Relaxed point defects in BaGe4O9 (P321)

Each is one defect in a periodic cell, named by the atoms that it adds and removes. Nearby atoms may have rearranged, and its site needn't be the most stable one. Unless it was free, the lattice is the bulk crystal's, which may come from another functional.

One interstitial Ge atom (Ba6Ge25O54, charge +2), loosely relaxed in r2SCAN:
85
Lattice="0 0 -9.5098 5.8247 -10.0887 0 -5.8247 -10.0887 0" pbc="T T T"
Ba -1.915 -16.776 -9.491
Ba -1.864 -10.075 -9.48
Ge -5.703 -10.036 -9.477
Ba -1.952 -3.413 -9.472
Ge -0.027 -13.549 -9.012
O 0.058 -8.195 -9.02
O -1.368 -5.984 -9.01
O 1.381 -5.875 -8.927
O 4.727 -11.046 -8.468
O -4.337 -10.738 -8.425
O -0.242 -18.723 -8.177
O 2.747 -8.955 -8.245
O -3.307 -7.869 -8.053
O -0.121 -15.101 -7.957
O 1.402 -13.028 -7.885
O 0.538 -3.24 -7.945
O -1.187 -12.582 -7.847
Ge 1.079 -8.604 -7.667
Ge -2.04 -6.68 -7.539
Ge 1.116 -4.875 -7.524
O 0.264 -10.166 -7.372
Ge 3.846 -10.026 -7.352
Ge 1.07 -18.247 -7.068
Ge -4.793 -11.825 -7.107
O -2.931 -5.201 -7.061
O -3.017 -14.915 -6.985
Ge 1.007 -11.681 -6.821
Ge 1.136 -15.161 -6.705
Ge -2.119 -13.419 -6.616
O 2.789 -11.303 -6.541
O -1.214 -7.734 -6.375
O -0.159 -5.346 -6.408
O 1.479 -7.532 -6.326
O -3.297 -12.148 -6.168
O 0.652 -16.81 -6.107
O -4.492 -9.424 -5.868
O -0.215 -1.449 -5.872
O 4.265 -9.253 -5.749
O 1.379 -14.125 -5.302
O 0.086 -11.806 -5.326
Ge 0.062 -6.855 -5.274
O -1.282 -14.099 -5.244
Ba -1.853 -3.529 -4.873
Ge 5.804 -10.051 -4.758
Ba -1.854 -16.604 -4.655
Ba -1.952 -10.08 -4.738
Ge 2.618 -10.049 -4.679
O -1.303 -6.065 -4.264
Ge 0.08 -13.325 -4.228
O 0.12 -8.366 -4.176
O 1.348 -5.991 -4.245
O 4.247 -10.883 -3.742
O -0.206 -18.658 -3.636
O -4.516 -10.692 -3.629
O 0.589 -3.303 -3.411
O -3.264 -8.013 -3.276
O -0.072 -14.874 -3.162
O 1.485 -12.61 -3.182
O -1.196 -12.454 -3.109
O 2.71 -9.025 -2.954
Ge -2.08 -6.741 -2.855
Ge 1.12 -4.946 -2.853
Ge 0.928 -8.489 -2.614
O -2.949 -14.907 -2.534
Ge -4.793 -8.32 -2.386
O -2.961 -5.265 -2.392
Ge 1.009 -1.869 -2.442
Ge 3.88 -10.243 -2.066
O 0.211 -10.03 -2.111
Ge 1.134 -15.292 -1.958
Ge -2.096 -13.451 -1.96
Ge 1.045 -11.587 -1.813
O -1.042 -7.611 -1.714
O 1.494 -7.171 -1.59
O -0.083 -5.075 -1.563
O 0.558 -16.92 -1.51
O -3.367 -12.266 -1.464
O -0.326 -1.385 -1.351
O 2.711 -11.261 -1.198
O -4.351 -9.43 -1.079
O 4.692 -9.097 -1.016
O 1.33 -14.237 -0.585
O -1.414 -14.209 -0.531
O -0.006 -11.97 -0.474
Ge 0.06 -6.611 -0.486

One interstitial Ge atom (Ba6Ge25O54, charge +5, atomic moments summing to 0.9 μB), loosely relaxed in r2SCAN:
85
Lattice="0 0 -9.5098 5.8247 -10.0887 0 -5.8247 -10.0887 0" pbc="T T T"
Ge -0.061 -13.398 -9.009
O 1.281 -6.017 -8.955
O -1.289 -5.928 -8.882
O -0.1 -8.364 -8.847
O 4.578 -10.927 -8.584
O -0.221 -18.659 -8.413
O -4.341 -10.66 -8.367
O -1.603 -12.858 -8.269
O -0.046 -15.197 -8.225
O -3.374 -7.776 -8.18
O 0.735 -3.321 -8.089
O 2.673 -8.904 -7.987
Ge 0.97 -8.64 -7.499
Ge -2.202 -6.58 -7.543
Ge 1.022 -5.017 -7.538
O 1.042 -13.08 -7.425
Ge 3.864 -10.024 -7.252
O 2.788 -15.124 -7.197
Ge -4.633 -11.946 -7.188
Ge -4.77 -8.272 -7.232
O 2.742 -5.02 -6.95
O 0.23 -10.181 -6.899
Ge 1.065 -14.915 -6.794
Ge -2.146 -13.619 -6.771
Ge 1.189 -11.587 -6.441
O 2.917 -11.306 -6.393
O 1.199 -7.372 -6.308
O -0.21 -5.152 -6.291
O 0.705 -16.78 -6.169
O -3.158 -12.284 -6.18
O -1.513 -7.524 -6.221
O -0.032 -1.471 -5.986
O -4.317 -9.279 -5.857
O 4.676 -9.132 -5.945
O -0.762 -14.329 -5.85
Ge -0.187 -6.698 -5.189
O 1.534 -14.726 -4.991
Ba 3.518 -6.855 -5.003
O 0.548 -12.035 -4.874
Ge -5.714 -10.058 -4.901
Ba -1.732 -3.294 -4.871
Ba -1.908 -10.124 -4.761
Ge 1.05 -16.599 -4.374
Ge 0.064 -13.676 -4.242
O -0.159 -8.249 -4.139
O 1.224 -5.984 -4.14
O -1.437 -5.822 -4.118
O -0.003 -18.142 -3.815
O 4.689 -10.827 -3.769
O -1.572 -13.15 -3.664
O -4.388 -10.565 -3.679
O -0.036 -15.454 -3.36
O 2.603 -8.951 -3.378
O -3.582 -7.31 -3.268
O 0.623 -3.245 -3.275
Ge 0.918 -8.632 -2.822
Ge 0.965 -4.932 -2.773
O 0.983 -13.246 -2.626
Ge -2.054 -6.349 -2.559
Ge -4.694 -11.815 -2.463
Ge 3.757 -10.017 -2.536
O 0.172 -10.241 -2.434
Ge 0.696 -18.223 -2.122
O 2.72 -15.07 -2.108
Ge -2.2 -13.592 -2.083
O 2.594 -4.937 -2.032
Ge 1.092 -11.624 -1.828
Ge 0.934 -15.061 -1.709
O 2.833 -11.306 -1.705
O -0.359 -5.34 -1.658
O -3.095 -12.121 -1.649
O -1.457 -7.644 -1.507
O 1.275 -7.528 -1.506
O 4.799 -9.046 -1.428
O 0.463 -16.735 -1.185
O -0.029 -1.479 -1.166
O -4.351 -9.348 -1.122
O -0.893 -14.224 -1.028
Ge -0.087 -6.852 -0.42
O 0.339 -11.798 -0.246
O 1.423 -14.335 -0.103
Ba 3.736 -6.775 -0.097
Ge -5.712 -10.103 -0.029
Ba -1.972 -10.054 -0.049
Ba -1.752 -3.368 -0.035

One interstitial Ge atom (Ba6Ge25O54, charge +3, atomic moments summing to 0.8 μB), loosely relaxed in r2SCAN:
85
Lattice="0 0 -9.5098 5.8247 -10.0887 0 -5.8247 -10.0887 0" pbc="T T T"
Ge -5.745 -10.125 -9.502
Ba -1.965 -10.089 -9.489
Ge -0.06 -13.469 -9.062
O 1.315 -5.997 -8.953
O -0.039 -8.366 -8.866
O -1.253 -5.956 -8.865
O 4.564 -10.96 -8.519
O -0.235 -18.678 -8.388
O -4.37 -10.712 -8.358
O -1.613 -12.814 -8.306
O -0.225 -15.117 -8.161
O -3.369 -7.838 -8.163
O 2.709 -8.91 -7.969
O 0.66 -3.323 -8.047
Ge -2.217 -6.606 -7.556
O 1.046 -13.035 -7.523
Ge 1.008 -8.629 -7.502
Ge 0.996 -5.017 -7.529
O 2.709 -15.187 -7.282
Ge 1.014 -18.298 -7.208
Ge 3.853 -10.046 -7.188
Ge -4.682 -11.949 -7.145
O 0.222 -10.153 -6.967
Ge 0.982 -14.9 -6.857
O 2.699 -5.002 -6.944
Ge -2.15 -13.613 -6.831
Ge 1.132 -11.592 -6.488
O 2.865 -11.298 -6.338
O 1.237 -7.366 -6.306
O -0.234 -5.17 -6.277
O 0.552 -16.754 -6.249
O -3.182 -12.291 -6.196
O -1.484 -7.552 -6.249
O -4.347 -9.254 -5.85
O 4.639 -9.13 -5.884
O -0.066 -1.448 -5.933
O -0.895 -14.306 -5.779
O 1.515 -14.362 -5.199
Ge -0.165 -6.726 -5.197
O 0.312 -11.906 -4.979
Ba 3.602 -6.772 -4.968
Ge -5.723 -10.019 -4.834
Ba -1.784 -3.325 -4.822
Ba -1.897 -10.146 -4.739
Ge 1.256 -16.719 -4.411
Ge 0.061 -13.605 -4.316
O 1.236 -5.981 -4.161
O -0.117 -8.273 -4.149
O -1.428 -5.913 -4.108
O 0.052 -18.232 -3.757
O 4.696 -10.84 -3.705
O -4.372 -10.607 -3.665
O -1.539 -13.06 -3.603
O 0.132 -15.446 -3.44
O 2.652 -8.946 -3.371
O 0.601 -3.262 -3.258
O -3.48 -7.57 -3.066
O 1.059 -13.18 -2.768
Ge 0.963 -8.638 -2.821
Ge 0.978 -4.951 -2.777
O 0.209 -10.232 -2.45
Ge 3.764 -10.018 -2.471
Ge -2.037 -6.465 -2.548
Ge -4.725 -11.831 -2.434
O 2.799 -15.13 -2.188
Ge 0.798 -18.219 -2.075
Ge -2.194 -13.58 -2.075
O 2.624 -4.951 -2.093
Ge 1.02 -15.02 -1.783
Ge 1.07 -11.651 -1.814
O -3.146 -12.155 -1.597
O 2.806 -11.281 -1.637
O -0.315 -5.354 -1.638
O -1.363 -7.688 -1.465
O 1.337 -7.513 -1.523
O 4.776 -9.061 -1.342
O 0.525 -16.7 -1.191
O -0.907 -14.273 -1.073
O -4.37 -9.399 -1.056
O -0.073 -1.5 -1.147
Ge -0.025 -6.853 -0.418
O 1.475 -14.072 -0.343
O 0.154 -11.796 -0.327
Ba 3.828 -6.71 -0.023
Ba -1.811 -3.405 -0.037

O in place of one Ba atom (Ba5Ge24O55, charge -2), loosely relaxed in r2SCAN:
84
Lattice="0 0 -9.5098 5.8247 -10.0887 0 -5.8247 -10.0887 0" pbc="T T T"
Ba 3.816 -13.393 -9.463
Ge 5.624 -10.094 -9.461
Ba 3.75 -6.78 -9.505
Ge 0.056 -13.609 -9.06
O 0.185 -8.195 -9.144
O -1.424 -5.964 -9.098
O 1.248 -5.82 -8.902
O -0.279 -18.593 -8.439
O 4.399 -10.986 -8.315
O 1.445 -12.716 -8.174
O -4.606 -10.466 -8.212
O -3.25 -8.1 -8.066
O 0.658 -3.03 -8.005
O -0.014 -15.117 -7.933
O 2.505 -8.955 -7.939
O -1.015 -12.62 -7.823
Ge -2.115 -6.81 -7.729
Ge 1.138 -4.68 -7.576
Ge 0.821 -8.511 -7.407
Ge -4.773 -8.563 -7.259
O -2.95 -14.822 -7.242
Ge 3.504 -10.135 -7.055
O -2.967 -5.373 -7.13
O 0.056 -10.066 -7.008
Ge -4.739 -11.7 -6.944
Ge 0.78 -11.703 -6.864
Ge 1.127 -15.518 -6.665
O -0.888 -7.622 -6.709
Ge -1.996 -13.447 -6.605
O -0.076 -5.082 -6.381
O 0.665 -17.165 -6.22
O 2.457 -11.309 -6.199
O -3.188 -12.176 -6.148
O 1.481 -7.405 -6.145
O -4.499 -9.657 -5.859
O 4.43 -9.268 -5.823
O -0.195 -1.609 -5.713
O -0.176 -12.16 -5.443
O -1.363 -14.427 -5.281
O 1.327 -14.377 -5.348
Ge 0.075 -6.581 -5.249
Ba 3.8 -13.414 -4.651
Ba -1.872 -10.184 -4.7
Ge 5.684 -10.11 -4.683
Ba 3.763 -6.82 -4.594
O -1.514 -5.963 -4.532
Ge -0.014 -13.64 -4.265
O 1.28 -5.655 -4.211
O -0.203 -7.993 -3.998
O -0.208 -18.615 -3.665
O 4.404 -10.941 -3.566
O -4.493 -10.525 -3.499
O -3.181 -8.145 -3.366
O 1.379 -12.876 -3.291
O -0.085 -15.158 -3.158
O -1.261 -12.673 -3.224
O 0.743 -2.992 -3.206
O 2.437 -8.871 -3.083
Ge -1.993 -6.845 -3.07
O 0.11 -10.226 -2.837
Ge 1.18 -4.661 -2.762
Ge -4.706 -8.53 -2.478
O -2.947 -5.401 -2.516
Ge 0.713 -8.517 -2.442
O -2.945 -14.785 -2.3
Ge 3.477 -10.087 -2.32
Ge -4.692 -11.663 -2.113
Ge 0.813 -11.672 -2.108
Ge 1.184 -15.493 -1.978
Ge -1.981 -13.323 -1.734
O -1.09 -7.518 -1.698
O 1.394 -6.96 -1.715
O -0.168 -4.868 -1.598
O 0.748 -17.141 -1.481
O 2.471 -11.308 -1.475
O -3.197 -12.117 -1.262
O -4.58 -9.699 -1.15
O 4.374 -9.241 -1.063
O -0.243 -1.59 -0.971
O -0.27 -12.228 -0.832
O 1.376 -14.394 -0.619
O 0.65 -9.216 -0.599
Ge 0.011 -6.422 -0.62
O -1.372 -14.371 -0.425

O in place of one Ba atom (Ba5Ge24O55, charge -1, atomic moments summing to 0.8 μB), loosely relaxed in r2SCAN:
84
Lattice="0 0 -9.5098 5.8247 -10.0887 0 -5.8247 -10.0887 0" pbc="T T T"
Ba 3.806 -13.41 -9.489
Ge 5.614 -10.089 -9.474
Ba 3.81 -6.758 -9.464
O -1.435 -6.079 -9.184
Ge 0.033 -13.521 -9.023
O 0.105 -8.359 -9.017
O 1.209 -6.01 -8.879
O -0.266 -18.597 -8.444
O 4.372 -10.976 -8.355
O -4.628 -10.51 -8.227
O 1.442 -12.689 -8.101
O -3.249 -8.12 -8.058
O 0.639 -3.143 -8.098
O -0.043 -15.063 -7.929
O 2.485 -8.937 -7.906
O -1.047 -12.581 -7.782
Ge -2.129 -6.817 -7.752
Ge 1.118 -4.788 -7.608
O -2.962 -14.89 -7.282
Ge -4.782 -8.54 -7.239
Ge 0.84 -8.489 -7.248
O -2.964 -5.354 -7.186
Ge 3.538 -10.11 -7.067
Ge -4.786 -11.811 -7.042
O 0.079 -10.04 -6.882
Ge 0.845 -11.661 -6.778
Ge 1.131 -15.471 -6.691
Ge -2.052 -13.485 -6.654
O -0.89 -7.55 -6.685
O 0.641 -17.113 -6.255
O -0.058 -5.018 -6.322
O -3.264 -12.246 -6.183
O 2.522 -11.274 -6.166
O 1.529 -7.232 -6.204
O 4.487 -9.241 -5.859
O -4.47 -9.578 -5.828
O -0.197 -1.595 -5.785
O 1.334 -14.359 -5.35
O -1.385 -14.342 -5.276
O -0.075 -12.077 -5.336
Ge 0.068 -6.541 -5.247
Ba 3.81 -13.379 -4.686
Ba -1.932 -10.205 -4.696
Ge 5.732 -10.103 -4.721
Ba 3.855 -6.787 -4.686
O -1.494 -5.975 -4.439
Ge 0 -13.595 -4.265
O -0.042 -8.144 -4.299
O 1.288 -5.774 -4.105
O -0.23 -18.618 -3.657
O 4.469 -10.963 -3.592
O -4.474 -10.554 -3.549
O 2.54 -8.93 -3.326
O -3.258 -8.064 -3.346
O -0.091 -15.131 -3.176
O 1.403 -12.882 -3.238
O -1.213 -12.626 -3.172
O 0.654 -2.985 -3.221
Ge -2.124 -6.75 -2.993
Ge 0.837 -8.536 -2.808
Ge 1.192 -4.603 -2.8
O 0.107 -10.171 -2.733
Ge 3.54 -10.071 -2.382
Ge -4.773 -8.456 -2.447
O -2.977 -5.31 -2.406
O -2.946 -14.771 -2.32
Ge 0.834 -11.659 -2.084
Ge -4.73 -11.633 -2.144
Ge 1.119 -15.414 -1.934
O -1.019 -7.564 -1.872
Ge -2.013 -13.306 -1.739
O 1.435 -7.389 -1.555
O -0.056 -4.99 -1.594
O 2.482 -11.212 -1.487
O 0.697 -17.074 -1.445
O -3.242 -12.114 -1.302
O -4.599 -9.676 -1.171
O 4.38 -9.201 -1.099
O -0.263 -1.577 -0.994
O -0.23 -12.128 -0.761
Ge 0.025 -6.563 -0.682
O 1.341 -14.324 -0.583
O -1.388 -14.3 -0.414
O 0.395 -9.482 -0.123

O in place of one Ge atom (Ba6Ge23O55, charge +2), loosely relaxed in r2SCAN:
84
Lattice="0 0 -9.5098 5.8247 -10.0887 0 -5.8247 -10.0887 0" pbc="T T T"
Ge 0.101 -13.595 -9.13
O 0.001 -8.228 -8.908
O 1.473 -5.982 -8.848
O -1.168 -5.847 -8.803
O -4.379 -10.634 -8.603
O -0.148 -18.603 -8.453
O 4.797 -11.067 -8.295
O 2.703 -9.086 -8.112
O -3.257 -7.859 -8.083
O 0.687 -3.269 -8.121
O -0.127 -15.056 -8.031
O 1.172 -12.872 -7.846
Ge 1.053 -8.619 -7.57
Ge -2.093 -6.619 -7.517
Ge 1.082 -4.896 -7.538
Ge 0.84 -1.651 -7.379
O -2.357 -12.686 -7.331
Ge 1.055 -18.327 -7.184
Ge 3.752 -10.166 -7.154
O 2.792 -15.238 -7.103
O 0.169 -10.119 -7.139
O 2.841 -5.086 -6.824
Ge 1.041 -15.236 -6.708
O -3.107 -11.762 -6.735
Ge 0.98 -11.616 -6.639
O 2.702 -11.337 -6.276
O -1.282 -7.539 -6.251
O 1.434 -7.488 -6.282
O 0.592 -16.897 -6.2
O -0.051 -5.156 -6.245
O -2.521 -14.061 -6.054
O -4.429 -9.505 -5.998
O 4.575 -9.277 -5.889
O -0.035 -1.634 -5.86
O -1.356 -14.483 -5.514
O 1.217 -14.184 -5.309
O -0.114 -11.925 -5.305
Ge 0.073 -6.747 -5.213
Ge -5.779 -10.146 -4.81
Ba -1.949 -10.006 -4.815
Ba -1.906 -3.406 -4.797
Ba 3.893 -6.941 -4.712
Ge -0.01 -13.373 -4.19
O 1.442 -6.039 -4.154
O -0.02 -8.267 -4.118
O -1.138 -5.876 -4.099
O -0.105 -18.69 -3.721
O 4.619 -11.047 -3.677
O -4.361 -10.742 -3.714
O -3.196 -7.895 -3.398
O -1.415 -12.625 -3.257
O 2.688 -9.073 -3.286
O 0.611 -3.305 -3.325
O -0.186 -14.945 -3.195
O 1.346 -12.733 -3.123
Ge 1.051 -8.583 -2.765
Ge -2.034 -6.66 -2.821
Ge 1.115 -4.948 -2.813
Ge -4.708 -8.256 -2.511
O -2.975 -5.159 -2.522
Ge 3.793 -10.176 -2.382
Ge 1.031 -1.799 -2.44
O 2.828 -4.896 -2.299
O 0.196 -10.058 -2.221
Ge 1.139 -15.262 -2.073
Ge -2.178 -13.466 -1.899
Ge 1.043 -11.57 -1.832
O 0.631 -16.892 -1.574
O -1.306 -7.505 -1.465
O 1.427 -7.381 -1.534
O -0.037 -5.147 -1.487
O -3.338 -12.203 -1.434
O 2.745 -11.265 -1.393
O -4.376 -9.411 -1.239
O -0.205 -1.449 -1.216
O 4.559 -9.163 -1.146
O 1.404 -14.228 -0.668
O -0.03 -11.949 -0.478
O -1.436 -14.106 -0.423
Ge 0.065 -6.688 -0.434
Ge 0.054 -20.073 -0.124
Ba -1.896 -16.825 -0.071
Ba -1.954 -9.936 -0.138
Ba -1.822 -3.392 -0.124

O in place of one Ge atom (Ba6Ge23O55, charge +4, atomic moments summing to 1.7 μB), loosely relaxed in r2SCAN:
84
Lattice="0 0 -9.5098 5.8247 -10.0887 0 -5.8247 -10.0887 0" pbc="T T T"
Ge 0.098 -13.57 -9.084
O -0.05 -8.211 -8.856
O 1.508 -6.017 -8.834
O -4.479 -10.736 -8.581
O -1.011 -5.768 -8.619
O -0.107 -18.638 -8.5
O 4.586 -11.154 -8.292
O 0.421 -3.322 -8.332
O 2.656 -9.086 -8.092
O -3.217 -7.879 -8.107
O -0.239 -14.941 -7.876
O 1.223 -12.807 -7.868
Ge 0.524 -5.001 -7.807
O -1.997 -11.984 -7.697
Ge 0.342 -1.708 -7.598
Ge 1.015 -8.618 -7.527
Ge -2.124 -6.637 -7.464
Ge -4.742 -8.3 -7.208
O 2.766 -15.242 -7.135
Ge 3.646 -10.172 -7.105
O 0.131 -10.106 -7.06
O -2.874 -11.862 -6.864
Ge 1.032 -15.269 -6.69
Ge 0.946 -11.622 -6.608
O 2.636 -5.011 -6.573
O 0.584 -16.943 -6.263
O -2.385 -14.168 -6.207
O -1.273 -7.461 -6.184
O 1.426 -7.493 -6.246
O 2.629 -11.282 -6.136
O 0.082 -5.067 -6.133
O -4.341 -9.514 -6
O 4.668 -9.336 -5.963
O 0.061 -1.723 -5.885
O 1.165 -14.245 -5.274
O -0.198 -12.026 -5.337
Ge 0.125 -6.712 -5.159
O -1.737 -14.438 -5.107
Ge -5.689 -10.195 -4.858
Ba -1.894 -9.979 -4.754
Ba -1.923 -3.387 -4.765
Ba 3.929 -7.064 -4.714
Ge 0.036 -13.365 -4.114
O -0.031 -8.218 -4.067
O 1.514 -6.071 -4.092
O -1.06 -5.812 -4.032
O -0.035 -18.733 -3.776
O -4.299 -10.795 -3.754
O 4.679 -11.064 -3.722
O 2.731 -9.113 -3.364
O -3.121 -7.878 -3.409
O 0.576 -3.322 -3.283
O -1.351 -12.596 -3.163
O -0.193 -14.934 -3.141
O 1.415 -12.725 -3.115
Ge 1.115 -8.624 -2.808
Ge -1.994 -6.629 -2.803
Ge 1.154 -4.938 -2.791
Ge -4.654 -8.258 -2.573
O 2.845 -15.243 -2.496
Ge -4.78 -11.89 -2.456
Ge 3.855 -10.181 -2.43
O 0.207 -10.073 -2.286
O -2.979 -14.961 -2.231
Ge 1.131 -15.301 -2.043
Ge -2.17 -13.44 -1.831
Ge 1.075 -11.548 -1.834
O 0.646 -16.943 -1.597
O 1.495 -7.498 -1.511
O 0.021 -5.201 -1.45
O -3.348 -12.179 -1.42
O 2.774 -11.216 -1.418
O -1.334 -7.438 -1.381
O -4.298 -9.416 -1.3
O 4.601 -9.126 -1.211
O -0.209 -1.4 -1.247
O 1.354 -14.342 -0.581
O 0.007 -11.953 -0.494
Ge 0.16 -6.773 -0.479
Ba -1.926 -3.404 -0.4
O -1.479 -14.044 -0.318
Ge -5.698 -9.917 -0.233
Ba -1.926 -9.91 -0.248
Ba -1.872 -16.827 -0.104

O in place of one Ge atom (Ba6Ge23O55, charge -2), loosely relaxed in r2SCAN:
84
Lattice="0 0 -9.5098 5.8247 -10.0887 0 -5.8247 -10.0887 0" pbc="T T T"
Ba -1.928 -16.755 -9.507
Ge 0.155 -13.446 -9.003
Ba -1.963 -10.36 -9.022
O -1.372 -5.926 -8.952
O -0.098 -8.228 -8.894
O 1.349 -5.956 -8.854
O -0.254 -18.549 -8.467
O 4.423 -10.971 -8.456
O -4.617 -10.528 -8.363
O 0.026 -15.089 -8.089
O 2.612 -8.919 -8.05
O -3.311 -7.986 -8.051
O 1.702 -12.854 -8.027
O 0.936 -3.204 -8.011
O -0.684 -12.383 -7.805
Ge -2.127 -6.735 -7.586
Ge 0.942 -8.547 -7.504
Ge 1.235 -4.865 -7.477
Ge 0.968 -18.452 -7.193
Ge -4.537 -11.766 -7.072
Ge 3.565 -10.152 -7.148
O 0.136 -10.036 -7.02
O -2.998 -5.31 -6.993
Ge 0.775 -11.755 -6.871
O 2.964 -5.173 -6.924
Ge 1.054 -15.352 -6.711
O -2.905 -11.546 -6.629
O -2.242 -14.021 -6.39
O -1.194 -7.576 -6.358
O 1.414 -7.369 -6.265
O -0.043 -5.091 -6.287
O 0.515 -16.979 -6.23
O 2.492 -11.209 -6.218
O 4.543 -9.292 -5.937
O -0.035 -1.613 -5.866
O -4.466 -9.406 -5.832
O 1.245 -14.265 -5.355
O -1.431 -14.537 -5.311
O 0.013 -11.95 -5.26
Ge 0.024 -6.658 -5.234
Ba 3.798 -13.411 -4.882
Ba -1.911 -10.16 -4.76
Ba 3.846 -6.92 -4.773
Ge -0.007 -0.055 -4.8
Ge -0.093 -13.491 -4.324
O -1.319 -5.878 -4.226
O -0.069 -8.172 -4.148
O 1.361 -5.945 -4.121
O 4.545 -11.018 -3.696
O -0.205 -18.703 -3.644
O -4.415 -10.698 -3.638
O -3.282 -7.946 -3.359
O 2.641 -8.953 -3.332
O 0.642 -3.217 -3.252
O -0.209 -15.046 -3.232
O 1.338 -12.922 -3.194
O -1.39 -12.651 -3.247
Ge -2.096 -6.695 -2.873
Ge 0.968 -8.553 -2.789
Ge 1.113 -4.863 -2.765
O 2.812 -15.302 -2.487
O 0.197 -10.129 -2.507
Ge 3.725 -10.078 -2.447
Ge -4.775 -8.316 -2.427
Ge -4.758 -11.812 -2.317
O 2.799 -4.862 -2.202
Ge 1.087 -15.249 -2.043
Ge 1.021 -11.638 -2.033
Ge -2.101 -13.457 -1.857
O 2.7 -11.249 -1.558
O -1.238 -7.565 -1.612
O 0.623 -16.91 -1.519
O 1.398 -7.433 -1.491
O -0.089 -5.154 -1.512
O -3.271 -12.177 -1.373
O -4.492 -9.512 -1.168
O 4.484 -9.151 -1.156
O -0.216 -1.517 -1.119
O 1.38 -14.204 -0.677
O 0.002 -11.939 -0.664
O -1.324 -14.145 -0.451
Ge -0.01 -6.709 -0.453
Ba 3.89 -13.427 -0.015
Ge 5.691 -10.043 -0.015

O in place of one Ge atom (Ba6Ge23O55, charge -4), loosely relaxed in r2SCAN:
84
Lattice="0 0 -9.5098 5.8247 -10.0887 0 -5.8247 -10.0887 0" pbc="T T T"
Ge -5.798 -10.057 -9.505
Ba -1.949 -10.125 -9.414
O -1.368 -5.888 -8.915
O 1.303 -5.961 -8.835
O -0.146 -8.147 -8.68
O 4.528 -10.945 -8.473
O -0.091 -18.581 -8.395
O -4.468 -10.747 -8.431
O 0.553 -3.344 -8.19
O -0.984 -13.622 -8.107
O -0.288 -14.919 -8.021
O 2.797 -8.831 -8.04
O -3.154 -7.834 -8.037
O 1.702 -13.151 -7.929
O 0.521 -10.412 -7.664
Ge 1.081 -8.713 -7.56
Ge -1.907 -6.644 -7.415
Ge 1.191 -4.88 -7.392
Ge 1.128 -18.165 -7.168
Ge -4.558 -12.063 -7.178
Ge 3.798 -10.052 -7.155
O 2.977 -5.289 -7.214
O -2.681 -11.912 -7.09
Ge 1.248 -14.823 -6.987
O -2.823 -5.179 -6.92
Ge 1.174 -11.887 -6.799
Ge -2.231 -13.69 -6.709
O 0.678 -16.578 -6.475
O -0.17 -5.522 -6.39
O 2.762 -11.201 -6.233
O 1.342 -7.79 -6.075
O -1.353 -7.737 -6.102
O 1.773 -3.528 -6.072
O 0.027 -1.438 -5.965
O 4.613 -9.144 -5.877
O -4.369 -9.231 -5.85
O -0.212 -11.88 -5.689
O 1.43 -13.744 -5.559
O -1.197 -14.343 -5.453
Ge 0.003 -6.912 -5.077
Ba -1.771 -3.342 -4.884
Ba -1.836 -16.786 -4.802
Ba -1.989 -10.128 -4.782
Ge -5.742 -10.033 -4.804
Ge -0.028 -13.314 -4.426
O -1.276 -5.962 -4.054
O 1.37 -6.034 -4.115
O -0.058 -8.385 -3.9
O -0.091 -18.604 -3.654
O 4.624 -10.949 -3.715
O -4.356 -10.747 -3.69
O 0.336 -14.945 -3.586
O -1.548 -12.71 -3.528
O 1.151 -12.226 -3.505
O 0.54 -3.281 -3.265
O 2.71 -8.963 -3.21
O -3.229 -7.93 -3.239
Ge 1.14 -4.907 -2.753
Ge 1.064 -8.667 -2.557
Ge -2.113 -6.648 -2.648
Ge -4.707 -11.905 -2.385
Ge 3.77 -10.158 -2.365
Ge 1.058 -18.271 -2.345
O -3.044 -14.822 -2.164
O 2.77 -15.369 -2.071
Ge 0.886 -15.027 -1.907
Ge -1.832 -13.346 -1.881
Ge 0.976 -11.866 -1.779
O 0.431 -10.066 -1.714
O -0.129 -5.202 -1.555
O 0.562 -16.803 -1.474
O 2.766 -11.339 -1.497
O -3.245 -12.23 -1.426
O -1.242 -7.62 -1.448
O 1.423 -7.372 -1.412
O -0.834 -14.719 -1.259
O 1.532 -13.513 -1.16
O -0.144 -1.469 -1.197
O -0.711 -12.092 -1.086
O -4.394 -9.401 -1.118
O 4.603 -9.171 -1.137
Ge -0.003 -6.677 -0.379
Ba -1.877 -3.355 -0.118
Ba -1.97 -16.716 -0.025
